Relaxed structures from a DFT study of the bcc Mo(110) / 3 atomic planes of N-terminated rock-salt TiN(111) / bcc W(110) junction

They can include metastable forms and reference structures, such as a clean host or a free molecule. Learned potentials proposed many of the starting structures, and made any amorphous part.

The stack (Mo49N18Ti9W49), relaxed in r2SCAN under constraints:
125
Lattice="5.218 0 0 -2.4111 13.4403 0 0 0 37" pbc="T T F"
Mo 3.793 0.672 6.5
Mo 0.943 2.016 6.5
Mo 3.311 3.36 6.5
Mo 0.461 4.704 6.5
Mo 2.829 6.048 6.5
Mo -0.022 7.392 6.5
Mo 2.346 8.736 6.5
Mo -0.504 10.08 6.5
Mo 1.864 11.424 6.5
Mo -0.986 12.768 6.5
Mo 0 0 8.729
Mo 2.368 1.344 8.729
Mo -0.482 2.688 8.729
Mo 1.886 4.032 8.729
Mo -0.964 5.376 8.729
Mo 1.403 6.72 8.729
Mo -1.447 8.064 8.729
Mo 0.921 9.408 8.729
Mo -1.929 10.752 8.729
Mo 0.439 12.096 8.729
Mo 3.779 0.69 10.936
Mo 0.923 2.028 10.943
Mo -0.489 10.073 10.946
Mo 1.877 11.427 10.944
Mo -0.986 12.778 10.944
Mo 3.296 3.365 10.954
Mo 0.454 4.7 10.959
Mo 2.834 6.038 10.959
Mo -0.007 7.378 10.956
Mo 2.363 8.726 10.955
Mo 5.137 0.024 13.143
Mo 0.402 12.112 13.135
Mo 2.279 1.362 13.169
Mo 4.661 2.704 13.195
Mo 1.85 4.048 13.208
Mo -0.948 5.392 13.211
Mo 1.469 6.725 13.193
Mo -1.345 8.054 13.174
Mo 1.03 9.396 13.169
Mo -1.873 10.743 13.18
Mo 3.282 0.459 15.486
Mo 0.68 1.955 15.455
Mo 3.225 3.448 15.461
Mo 0.562 4.915 15.48
Mo 3.107 6.376 15.484
Mo 0.467 7.836 15.498
Mo 3.11 9.323 15.506
Mo 0.589 10.816 15.494
Mo -1.893 12.39 15.509
N 1.493 0.387 16.647
N 4.103 1.924 16.682
N 1.46 3.409 16.727
N -1.108 10.772 16.723
N 1.589 12.262 16.666
N 4.03 4.894 16.756
N 1.4 6.387 16.787
N -1.245 7.837 16.8
N 1.426 9.285 16.782
Ti 4.919 0.367 17.793
Ti 2.325 1.863 17.836
Ti -0.147 12.32 17.831
Ti -0.295 3.356 17.887
Ti 2.296 4.869 17.917
Ti -0.312 6.366 17.928
Ti 2.398 10.814 17.898
Ti -0.273 9.323 17.959
Ti 2.289 7.86 18.076
N 3.234 0.395 19.068
N 0.623 1.84 19.085
N 3.186 3.317 19.115
N 0.522 4.813 19.143
N 0.698 10.904 19.126
N -1.83 12.376 19.082
N 3.108 6.275 19.191
N 0.439 7.812 19.23
N 3.222 9.433 19.217
W 1.436 9.261 20.345
W 1.546 0.387 20.392
W 4.135 1.846 20.402
W 1.451 3.315 20.416
W 3.978 4.766 20.442
W -1.383 7.771 20.427
W -0.982 10.873 20.4
W 1.696 12.352 20.372
W 1.278 6.265 20.453
W 3.395 0.169 22.724
W 0.567 1.502 22.708
W 2.97 2.832 22.688
W 0.166 4.178 22.685
W 2.574 5.526 22.69
W -0.26 6.872 22.71
W 2.105 8.218 22.729
W 1.516 10.919 22.702
W -1.387 12.271 22.731
W -0.772 9.56 22.754
W 2.037 0.844 24.961
W 4.413 2.186 24.957
W 1.574 3.526 24.953
W 3.951 4.863 24.954
W 1.109 6.201 24.962
W 3.475 7.539 24.968
W 0.617 8.887 24.965
W 2.968 10.237 24.967
W 0.113 11.588 24.966
W 2.475 12.936 24.959
W 3.48 0.161 27.212
W 0.63 1.505 27.212
W 2.998 2.849 27.212
W 0.148 4.193 27.212
W 2.516 5.537 27.212
W -0.335 6.881 27.212
W 2.033 8.225 27.212
W -0.817 9.569 27.212
W 1.551 10.913 27.212
W -1.299 12.257 27.212
W 2.055 0.833 29.464
W 4.423 2.177 29.464
W 1.573 3.521 29.464
W 3.941 4.865 29.464
W 1.091 6.209 29.464
W 3.458 7.553 29.464
W 0.608 8.897 29.464
W 2.976 10.241 29.464
W 0.126 11.585 29.464
W 2.494 12.929 29.464

The stack (Mo49N18Ti9W49), relaxed in r2SCAN under constraints:
125
Lattice="5.218 0 0 -2.4111 13.4403 0 0 0 37" pbc="T T F"
Mo 3.793 0.672 6.5
Mo 0.943 2.016 6.5
Mo 3.311 3.36 6.5
Mo 0.461 4.704 6.5
Mo 2.829 6.048 6.5
Mo -0.022 7.392 6.5
Mo 2.346 8.736 6.5
Mo -0.504 10.08 6.5
Mo 1.864 11.424 6.5
Mo -0.986 12.768 6.5
Mo 0 0 8.729
Mo 2.368 1.344 8.729
Mo -0.482 2.688 8.729
Mo 1.886 4.032 8.729
Mo -0.964 5.376 8.729
Mo 1.403 6.72 8.729
Mo -1.447 8.064 8.729
Mo 0.921 9.408 8.729
Mo -1.929 10.752 8.729
Mo 0.439 12.096 8.729
Mo 3.778 0.679 10.948
Mo 2.367 8.722 10.944
Mo -0.49 10.06 10.937
Mo 1.863 11.413 10.945
Mo -1 12.766 10.944
Mo 0.925 2.028 10.955
Mo 3.295 3.375 10.956
Mo 0.455 4.715 10.962
Mo 2.835 6.051 10.962
Mo -0.006 7.386 10.957
Mo -1.848 10.725 13.142
Mo 0.471 12.079 13.136
Mo 5.154 0.008 13.181
Mo 2.256 1.358 13.166
Mo 4.635 2.697 13.175
Mo 1.821 4.026 13.196
Mo 4.239 5.354 13.219
Mo 1.445 6.702 13.215
Mo -1.365 8.045 13.199
Mo 1.014 9.387 13.171
Mo 0.19 1.458 15.509
Mo 2.848 2.946 15.495
Mo 0.216 4.406 15.488
Mo 2.751 5.861 15.484
Mo 0.081 7.314 15.464
Mo 2.631 8.81 15.459
Mo 0.04 10.303 15.493
Mo 2.804 11.818 15.512
Mo 0.315 13.402 15.484
N 1.823 10.385 16.65
N 1.854 7.361 16.739
N -0.781 8.844 16.689
N -0.676 11.951 16.658
N 2.003 13.431 16.717
N 1.875 1.489 16.768
N 4.545 2.955 16.8
N 1.934 4.391 16.804
N -0.719 5.865 16.774
Ti -1.599 10.408 17.784
Ti 1.046 11.889 17.84
Ti 3.581 1.452 17.915
Ti 1.017 5.898 17.931
Ti 3.616 7.413 17.89
Ti 1.001 8.912 17.857
Ti -1.502 13.388 17.877
Ti 1.01 2.921 18.042
Ti 3.636 4.41 18.028
N 0.161 7.459 19.13
N 2.723 8.948 19.095
N 0.083 10.402 19.077
N 2.73 11.844 19.078
N 0.182 13.326 19.113
N 0.061 1.343 19.174
N 2.796 2.882 19.234
N 0.256 4.479 19.226
N 2.813 5.982 19.174
W 1.778 1.454 20.386
W 4.586 3.006 20.377
W 1.921 7.481 20.432
W -0.774 8.94 20.413
W 1.785 10.398 20.401
W -0.81 11.869 20.387
W 1.865 13.341 20.387
W 2.086 4.506 20.456
W -0.602 6.008 20.453
W 4.287 1.295 22.73
W 3.728 3.989 22.728
W 0.882 5.339 22.706
W 3.277 6.685 22.69
W 0.472 8.033 22.685
W 2.884 9.371 22.699
W 0.064 10.699 22.721
W 2.449 12.033 22.735
W -0.418 13.378 22.722
W 1.379 2.652 22.756
W 0.505 0.621 24.971
W 2.864 1.972 24.971
W -0.002 3.325 24.973
W 2.361 4.668 24.972
W -0.487 6.005 24.963
W 1.889 7.342 24.957
W -0.95 8.679 24.959
W 1.43 10.019 24.963
W -1.415 11.363 24.965
W 0.949 12.713 24.966
W 4.287 1.294 27.215
W 1.437 2.639 27.215
W 3.805 3.983 27.215
W 0.955 5.327 27.215
W 3.323 6.671 27.215
W 0.472 8.015 27.215
W 2.84 9.359 27.215
W -0.01 10.703 27.215
W 2.358 12.047 27.215
W -0.492 13.391 27.215
W 0.494 0.622 29.467
W 2.862 1.966 29.467
W 0.012 3.311 29.467
W 2.38 4.655 29.467
W -0.47 5.999 29.467
W 1.897 7.343 29.467
W -0.953 8.687 29.467
W 1.415 10.031 29.467
W -1.435 11.375 29.467
W 0.933 12.719 29.467

The stack (Mo49N18Ti9W48), relaxed in r2SCAN under constraints:
124
Lattice="5.218 0 0 -2.4111 13.4403 0 0 0 37" pbc="T T F"
Mo 3.793 0.672 6.5
Mo 0.943 2.016 6.5
Mo 3.311 3.36 6.5
Mo 0.461 4.704 6.5
Mo 2.829 6.048 6.5
Mo -0.022 7.392 6.5
Mo 2.346 8.736 6.5
Mo -0.504 10.08 6.5
Mo 1.864 11.424 6.5
Mo -0.986 12.768 6.5
Mo 0 0 8.729
Mo 2.368 1.344 8.729
Mo -0.482 2.688 8.729
Mo 1.886 4.032 8.729
Mo -0.964 5.376 8.729
Mo 1.403 6.72 8.729
Mo -1.447 8.064 8.729
Mo 0.921 9.408 8.729
Mo -1.929 10.752 8.729
Mo 0.439 12.096 8.729
Mo -0.004 7.387 10.944
Mo 2.358 8.739 10.944
Mo -0.51 10.094 10.942
Mo 1.846 11.441 10.938
Mo -1.006 12.777 10.949
Mo 3.781 0.675 10.959
Mo 0.94 2.009 10.961
Mo 3.32 3.348 10.96
Mo 0.478 4.691 10.957
Mo 2.846 6.037 10.954
Mo 0.87 9.425 13.127
Mo 5.147 0.019 13.203
Mo 2.347 1.366 13.214
Mo -0.447 2.707 13.21
Mo 1.967 4.028 13.187
Mo -0.854 5.364 13.173
Mo 1.504 6.703 13.178
Mo -1.42 8.058 13.168
Mo 3.204 10.766 13.15
Mo 0.35 12.115 13.178
Mo -1.187 12.763 15.447
Mo 3.78 0.837 15.47
Mo 1.106 2.292 15.5
Mo 3.675 3.756 15.512
Mo 1.099 5.22 15.522
Mo 3.741 6.697 15.516
Mo 1.212 8.214 15.5
Mo -1.251 9.768 15.512
Mo 1.475 11.292 15.45
N 2.192 9.673 16.632
N -0.329 11.221 16.648
N 1.995 0.77 16.722
N -0.481 8.126 16.726
N 2.24 12.765 16.7
N 4.597 2.297 16.79
N 1.968 3.753 16.814
N -0.583 5.21 16.801
N 2.052 6.669 16.788
Ti 0.442 9.683 17.804
Ti 3.083 11.192 17.78
Ti 0.258 0.776 17.918
Ti 2.86 2.246 17.927
Ti 3.009 8.212 17.89
Ti 0.473 12.687 17.851
Ti 0.227 3.8 18.106
Ti 2.974 5.216 18.102
Ti 0.327 6.664 18.06
N 3.688 0.696 19.123
N 1.343 8.294 19.113
N -1.251 9.745 19.052
N 1.38 11.187 19.059
N -1.268 12.648 19.086
N 1.091 2.209 19.192
N 3.69 3.69 19.179
N 1.185 5.233 19.198
N 3.822 6.799 19.172
W 1.925 0.659 20.43
W 4.489 2.161 20.405
W 1.95 3.658 20.411
W 2.118 6.65 20.372
W -0.342 8.243 20.365
W 2.294 9.748 20.387
W -0.327 11.174 20.381
W 2.214 12.658 20.392
W -0.529 6.783 22.645
W 3.326 0.053 22.657
W 0.516 1.405 22.666
W 2.922 2.745 22.683
W 0.019 4.107 22.655
W 2.373 5.446 22.704
W 1.785 8.148 22.678
W -1.072 9.496 22.701
W 1.314 10.823 22.684
W -1.501 12.153 22.663
W 1.888 0.746 24.92
W 4.259 2.081 24.924
W 1.399 3.434 24.903
W 3.777 4.763 24.92
W 0.909 6.125 24.926
W 3.272 7.458 24.924
W 0.415 8.807 24.92
W 2.781 10.159 24.927
W -0.062 11.506 24.924
W 2.318 12.844 24.922
W 3.302 0.071 27.172
W 0.452 1.415 27.172
W 2.82 2.759 27.172
W -0.03 4.103 27.172
W 2.338 5.447 27.172
W -0.512 6.791 27.172
W 1.856 8.135 27.172
W -0.994 9.479 27.172
W 1.374 10.823 27.172
W -1.477 12.167 27.172
W 1.877 0.743 29.424
W 4.245 2.087 29.424
W 1.395 3.431 29.424
W 3.763 4.775 29.424
W 0.913 6.119 29.424
W 3.281 7.463 29.424
W 0.431 8.807 29.424
W 2.799 10.151 29.424
W -0.052 11.495 29.424
W 2.316 12.839 29.424

The stack (Mo49N18Ti9W49), relaxed in r2SCAN under constraints:
125
Lattice="5.218 0 0 -2.4111 13.4403 0 0 0 37" pbc="T T F"
Mo 3.793 0.672 6.5
Mo 0.943 2.016 6.5
Mo 3.311 3.36 6.5
Mo 0.461 4.704 6.5
Mo 2.829 6.048 6.5
Mo -0.022 7.392 6.5
Mo 2.346 8.736 6.5
Mo -0.504 10.08 6.5
Mo 1.864 11.424 6.5
Mo -0.986 12.768 6.5
Mo 0 0 8.729
Mo 2.368 1.344 8.729
Mo -0.482 2.688 8.729
Mo 1.886 4.032 8.729
Mo -0.964 5.376 8.729
Mo 1.403 6.72 8.729
Mo -1.447 8.064 8.729
Mo 0.921 9.408 8.729
Mo -1.929 10.752 8.729
Mo 0.439 12.096 8.729
Mo 3.33 3.352 10.946
Mo 0.48 4.689 10.938
Mo 2.839 6.031 10.939
Mo -0.025 7.383 10.946
Mo 2.335 8.739 10.948
Mo 3.792 0.68 10.954
Mo 0.954 2.016 10.951
Mo -0.517 10.091 10.954
Mo 1.849 11.439 10.956
Mo -0.998 12.781 10.955
Mo 1.489 6.685 13.139
Mo 5.167 0.013 13.193
Mo 2.369 1.343 13.2
Mo -0.433 2.677 13.196
Mo 1.969 4.009 13.181
Mo -0.866 5.344 13.161
Mo -1.433 8.05 13.157
Mo 0.843 9.42 13.173
Mo 3.175 10.777 13.175
Mo 0.343 12.122 13.183
Mo 3.561 0.406 15.491
Mo 0.921 1.881 15.479
Mo 3.498 3.369 15.469
Mo 0.88 4.868 15.477
Mo 3.562 6.369 15.508
Mo 1.049 7.883 15.492
Mo -1.494 9.396 15.5
Mo 1.152 10.89 15.507
Mo -1.444 12.373 15.496
N 2.67 1.908 16.735
N 0.062 3.404 16.699
N 2.675 4.91 16.667
N 0.11 6.439 16.664
N 2.764 7.95 16.691
N 0.198 9.435 16.725
N 2.84 10.92 16.746
N 0.059 0.42 16.759
N 0.251 12.389 16.761
Ti 1.786 0.451 17.846
Ti 4.413 1.959 17.818
Ti 1.813 3.454 17.798
Ti -0.778 4.94 17.787
Ti 1.858 6.423 17.794
Ti -0.721 7.905 17.815
Ti 1.916 9.399 17.839
Ti -0.667 10.887 17.858
Ti 1.964 12.382 17.873
N 0.928 1.999 19.213
N 3.619 3.49 19.184
N 1.061 4.963 19.176
N 3.689 6.426 19.181
N 1.064 7.894 19.191
N -1.581 9.376 19.208
N 0.999 10.865 19.235
N 3.448 0.47 19.262
N -1.621 12.374 19.267
W 1.67 0.385 20.521
W 4.433 1.915 20.508
W 1.93 3.44 20.502
W -0.619 4.937 20.513
W 2.004 6.415 20.531
W -0.65 7.888 20.542
W 1.88 9.353 20.557
W -0.818 10.832 20.575
W 1.745 12.328 20.572
W 4.209 3.421 22.841
W 3.722 6.102 22.844
W 0.898 7.43 22.82
W 3.309 8.769 22.807
W 0.506 10.118 22.808
W 2.907 11.467 22.829
W 4.808 0.71 22.888
W 1.896 2.067 22.852
W 1.344 4.767 22.855
W 0.062 12.812 22.86
W 0.978 0.035 25.097
W 3.331 1.39 25.098
W 0.473 2.741 25.098
W 2.836 4.087 25.088
W -0.018 5.435 25.088
W 2.354 6.78 25.087
W -0.486 8.12 25.081
W 1.894 9.456 25.078
W -0.946 10.793 25.084
W 1.424 12.129 25.094
W 4.757 0.721 27.34
W 1.906 2.065 27.34
W 4.274 3.409 27.34
W 1.424 4.753 27.34
W 3.792 6.097 27.34
W 0.942 7.441 27.34
W 3.31 8.785 27.34
W 0.46 10.129 27.34
W 2.828 11.473 27.34
W -0.022 12.817 27.34
W 0.964 0.049 29.592
W 3.331 1.393 29.592
W 0.481 2.737 29.592
W 2.849 4.081 29.592
W -0.001 5.425 29.592
W 2.367 6.769 29.592
W -0.483 8.113 29.592
W 1.885 9.457 29.592
W -0.965 10.801 29.592
W 1.403 12.145 29.592

One of the parted halves (Mo50), relaxed in r2SCAN with the first 20 atoms held:
50
Lattice="5.218 0 0 -2.4111 13.4403 0 0 0 37" pbc="T T F"
Mo 3.793 0.672 6.5
Mo 0.943 2.016 6.5
Mo 3.311 3.36 6.5
Mo 0.461 4.704 6.5
Mo 2.829 6.048 6.5
Mo -0.022 7.392 6.5
Mo 2.346 8.736 6.5
Mo -0.504 10.08 6.5
Mo 1.864 11.424 6.5
Mo -0.986 12.768 6.5
Mo 0 0 8.729
Mo 2.368 1.344 8.729
Mo -0.482 2.688 8.729
Mo 1.886 4.032 8.729
Mo -0.964 5.376 8.729
Mo 1.403 6.72 8.729
Mo -1.447 8.064 8.729
Mo 0.921 9.408 8.729
Mo -1.929 10.752 8.729
Mo 0.439 12.096 8.729
Mo 3.793 0.672 10.959
Mo 0.943 2.016 10.959
Mo 3.31 3.36 10.959
Mo 0.46 4.704 10.959
Mo 2.828 6.048 10.959
Mo -0.022 7.392 10.959
Mo 2.346 8.736 10.959
Mo -0.504 10.08 10.959
Mo 1.864 11.425 10.959
Mo -0.986 12.768 10.959
Mo 0 0 13.201
Mo 2.367 1.344 13.201
Mo -0.482 2.688 13.201
Mo 1.886 4.032 13.201
Mo -0.964 5.376 13.201
Mo 1.403 6.72 13.201
Mo -1.447 8.064 13.201
Mo 0.921 9.408 13.201
Mo -1.929 10.752 13.201
Mo 0.439 12.096 13.201
Mo 3.792 0.671 15.323
Mo 0.942 2.017 15.323
Mo 3.31 3.359 15.323
Mo 0.461 4.706 15.323
Mo 2.829 6.048 15.323
Mo -0.021 7.394 15.323
Mo 2.346 8.735 15.323
Mo -0.505 10.081 15.322
Mo 1.863 11.424 15.323
Mo -0.987 12.769 15.323

One of the parted halves (N18Ti9W49), relaxed in r2SCAN with the first 20 atoms held:
76
Lattice="5.218 0 0 -2.4111 13.4403 0 0 0 37" pbc="T T F"
W 4.287 1.294 27.215
W 1.437 2.639 27.215
W 3.805 3.983 27.215
W 0.955 5.327 27.215
W 3.323 6.671 27.215
W 0.472 8.015 27.215
W 2.84 9.359 27.215
W -0.01 10.703 27.215
W 2.358 12.047 27.215
W -0.492 13.391 27.215
W 0.494 0.622 29.467
W 2.862 1.966 29.467
W 0.012 3.311 29.467
W 2.38 4.655 29.467
W -0.47 5.999 29.467
W 1.897 7.343 29.467
W -0.953 8.687 29.467
W 1.415 10.031 29.467
W -1.435 11.375 29.467
W 0.933 12.719 29.467
N 1.973 7.442 16.837
N -0.64 8.937 16.84
N 4.595 2.974 16.917
N 2 4.458 16.884
N -0.621 5.945 16.855
N 1.975 10.433 16.868
N -0.607 11.927 16.913
N 1.933 1.468 16.985
N 2.069 13.421 16.96
Ti 3.709 4.498 17.649
Ti 1.093 5.977 17.616
Ti 3.696 7.455 17.598
Ti 1.092 8.938 17.605
Ti -1.5 10.421 17.62
Ti 3.678 1.515 17.659
Ti 1.09 3.02 17.657
Ti 1.147 11.921 17.658
Ti -1.401 13.418 17.706
N 0.258 7.444 19.133
N 2.806 8.899 19.129
N 0.382 4.475 19.201
N 2.942 5.973 19.157
N 0.159 10.372 19.163
N 2.74 11.839 19.208
N 0.221 1.359 19.325
N 2.989 2.952 19.269
N 0.217 13.242 19.291
W 2.018 1.548 20.402
W -0.539 5.988 20.423
W 1.965 7.441 20.405
W -0.723 8.895 20.411
W 1.847 10.306 20.424
W -0.842 11.731 20.443
W 1.913 13.434 20.401
W -0.435 3.043 20.484
W 2.155 4.539 20.464
W 1.349 2.625 22.746
W 3.713 3.979 22.714
W 0.898 5.332 22.673
W 3.324 6.691 22.653
W 0.533 8.038 22.665
W 2.95 9.391 22.698
W 0.109 10.727 22.728
W 2.445 12.068 22.742
W -0.464 13.4 22.722
W 4.245 1.29 22.775
W -0.487 6.009 24.942
W 1.9 7.344 24.939
W -0.931 8.681 24.947
W 0.492 0.625 24.992
W 2.844 1.983 24.975
W -0.018 3.336 24.97
W 2.349 4.672 24.953
W 1.449 10.019 24.961
W -1.405 11.37 24.965
W 0.946 12.714 24.98

One of the parted halves (Mo49N18Ti9), relaxed in r2SCAN with the first 20 atoms held:
76
Lattice="5.218 0 0 -2.4111 13.4403 0 0 0 37" pbc="T T F"
Mo 3.793 0.672 6.5
Mo 0.943 2.016 6.5
Mo 3.311 3.36 6.5
Mo 0.461 4.704 6.5
Mo 2.829 6.048 6.5
Mo -0.022 7.392 6.5
Mo 2.346 8.736 6.5
Mo -0.504 10.08 6.5
Mo 1.864 11.424 6.5
Mo -0.986 12.768 6.5
Mo 0 0 8.729
Mo 2.368 1.344 8.729
Mo -0.482 2.688 8.729
Mo 1.886 4.032 8.729
Mo -0.964 5.376 8.729
Mo 1.403 6.72 8.729
Mo -1.447 8.064 8.729
Mo 0.921 9.408 8.729
Mo -1.929 10.752 8.729
Mo 0.439 12.096 8.729
Mo 3.786 0.675 10.921
Mo 0.921 2.025 10.945
Mo 1.89 11.395 10.943
Mo -0.984 12.756 10.931
Mo 3.276 3.372 10.952
Mo 0.432 4.715 10.967
Mo 2.82 6.051 10.981
Mo -0.01 7.385 10.98
Mo 2.377 8.722 10.973
Mo -0.465 10.055 10.956
Mo 0.01 0.008 13.139
Mo 0.508 12.107 13.123
Mo 2.304 1.326 13.152
Mo 4.628 2.655 13.161
Mo 1.76 3.995 13.197
Mo 4.156 5.337 13.22
Mo 1.372 6.69 13.247
Mo -1.408 8.043 13.248
Mo 1.012 9.4 13.214
Mo -1.822 10.761 13.166
Mo 2.831 3.046 15.444
Mo -0.153 10.223 15.417
Mo 2.536 11.713 15.425
Mo 0.139 1.381 15.481
Mo 0.116 4.479 15.468
Mo 2.667 5.883 15.488
Mo -0.024 7.328 15.489
Mo 2.492 8.773 15.455
Mo 0.115 13.237 15.474
N 4.266 0.015 16.531
N 1.819 1.54 16.562
N 1.618 10.321 16.647
N -0.928 11.872 16.572
N 4.47 2.944 16.655
N 1.812 4.409 16.709
N 1.699 7.338 16.741
N -0.969 8.815 16.708
N -0.85 5.88 16.751
Ti 3.428 1.393 18.15
Ti 0.868 2.892 18.195
Ti 3.502 4.387 18.242
Ti 0.885 8.824 18.232
Ti -1.727 10.299 18.191
Ti 0.9 11.782 18.18
Ti -1.664 13.297 18.167
Ti 0.899 5.868 18.262
Ti 3.504 7.347 18.262
N -0.046 1.383 18.897
N 2.614 2.871 18.95
N 2.628 11.838 18.907
N 0.084 13.34 18.857
N 0.021 4.362 18.999
N 2.626 5.86 19.029
N 0.007 7.36 19.028
N 2.601 8.86 18.999
N -0.012 10.347 18.959

One of the parted halves (W50), relaxed in r2SCAN with the first 20 atoms held:
50
Lattice="5.218 0 0 -2.4111 13.4403 0 0 0 37" pbc="T T F"
W 4.287 1.294 27.215
W 1.437 2.639 27.215
W 3.805 3.983 27.215
W 0.955 5.327 27.215
W 3.323 6.671 27.215
W 0.472 8.015 27.215
W 2.84 9.359 27.215
W -0.01 10.703 27.215
W 2.358 12.047 27.215
W -0.492 13.391 27.215
W 0.494 0.622 29.467
W 2.862 1.966 29.467
W 0.012 3.311 29.467
W 2.38 4.655 29.467
W -0.47 5.999 29.467
W 1.897 7.343 29.467
W -0.953 8.687 29.467
W 1.415 10.031 29.467
W -1.435 11.375 29.467
W 0.933 12.719 29.467
W 0.493 0.623 20.533
W 2.861 1.967 20.533
W 0.011 3.312 20.533
W 2.379 4.655 20.534
W -0.472 6 20.533
W 1.897 7.343 20.534
W -0.954 8.688 20.534
W 1.415 10.031 20.533
W -1.436 11.376 20.534
W 0.932 12.719 20.534
W 4.286 1.295 22.708
W 1.436 2.639 22.708
W 3.804 3.983 22.708
W 0.954 5.327 22.708
W 3.322 6.671 22.708
W 0.472 8.015 22.708
W 2.84 9.359 22.708
W -0.01 10.703 22.708
W 2.358 12.047 22.708
W -0.493 13.391 22.708
W 0.494 0.623 24.963
W 2.862 1.967 24.963
W 0.012 3.311 24.963
W 2.379 4.655 24.963
W -0.471 5.999 24.963
W 1.897 7.343 24.963
W -0.953 8.687 24.963
W 1.415 10.031 24.963
W -1.435 11.375 24.963
W 0.933 12.719 24.963
